Relaxed structures from a DFT study of the gas-phase silylation NiCp2 + SiH4 → Ni(SiH3)Cp + CpH

They can include metastable forms and fragments. Learned potentials proposed many of the starting structures.

A free molecule (5 C, 8 H, 1 Ni and 1 Si atoms, triplet), relaxed in ωB97X-D3(BJ):
15
pbc="F F F"
Ni 0.267 -0.679 -0.245
C -0.408 1.236 0.556
H -0.571 2.107 -0.079
C -1.369 0.23 0.857
H -2.403 0.209 0.514
C -0.737 -0.749 1.681
H -1.205 -1.649 2.08
C 0.616 -0.355 1.874
H 1.365 -0.897 2.451
C 0.822 0.87 1.172
H 1.758 1.424 1.11
Si 0.438 -0.486 -2.554
H 1.828 -0.66 -3.081
H -0.4 -1.466 -3.315
H -0.002 0.865 -3.021

A free molecule (5 C, 8 H, 1 Ni and 1 Si atoms, singlet), relaxed in ωB97X-D3(BJ):
15
pbc="F F F"
Ni 0.132 -0.629 0.581
C 1.572 0.808 -0.169
H 2.558 0.541 -0.548
C 1.248 1.138 1.176
H 1.952 1.19 2.007
C -0.149 1.434 1.249
H -0.694 1.729 2.146
C -0.705 1.227 -0.034
H -1.751 1.344 -0.316
C 0.363 0.819 -0.916
H 0.259 0.594 -1.977
Si -0.979 -2.242 -0.573
H -2.029 -1.667 -1.469
H -1.687 -3.229 0.305
H -0.09 -3.055 -1.461

The products' complex (10 C, 14 H, 1 Ni and 1 Si atoms, triplet), relaxed in ωB97X-D3(BJ):
26
pbc="F F F"
Ni 0.433 0.503 -0.07
C -1.55 -2.142 -0.374
H -2.538 -2.628 -0.494
C -0.781 -2.796 0.737
H -0.406 -3.82 0.694
C -0.636 -1.932 1.764
H -0.132 -2.126 2.713
C -1.262 -0.649 1.398
H -1.366 0.205 2.069
C -1.749 -0.737 0.126
H -2.332 0.025 -0.397
C 1.393 2.339 -0.901
H 2.001 2.308 -1.804
C -0.017 2.525 -0.847
H -0.672 2.7 -1.701
C -0.416 2.471 0.518
H -1.435 2.587 0.891
C 0.738 2.206 1.304
H 0.768 2.099 2.389
C 1.858 2.121 0.423
H 2.888 1.92 0.714
Si 1.381 -0.973 -1.613
H 0.577 -1.048 -2.882
H 1.567 -2.414 -1.235
H -1.054 -2.21 -1.356
H 2.74 -0.532 -2.066
